Relaxed crystal structures

KLiO (P4/nmm), relaxed in r2SCAN:
{"group": "P4/nmm", "origin": 2, "cell": {"a": 3.549, "c": 6.163}, "sites": [["K", "2c", 0.25, 0.25, 0.3367], ["Li", "2a", 0.75, 0.25, 0], ["O", "2c", 0.25, 0.25, 0.835]]}

Li2O (P4/nmm), relaxed in r2SCAN:
{"group": "P4/nmm", "origin": 2, "cell": {"a": 3.124, "c": 4.84}, "sites": [["Li", "2c", 0.25, 0.25, 0.3851], ["Li", "2a", 0.75, 0.25, 0], ["O", "2c", 0.25, 0.25, 0.7696]]}

NaLiO (P4/nmm), relaxed in r2SCAN:
{"group": "P4/nmm", "origin": 2, "cell": {"a": 3.571, "c": 5.069}, "sites": [["Na", "2b", 0.75, 0.25, 0.5], ["Li", "2a", 0.75, 0.25, 0], ["O", "2c", 0.25, 0.25, 0.7886]]}
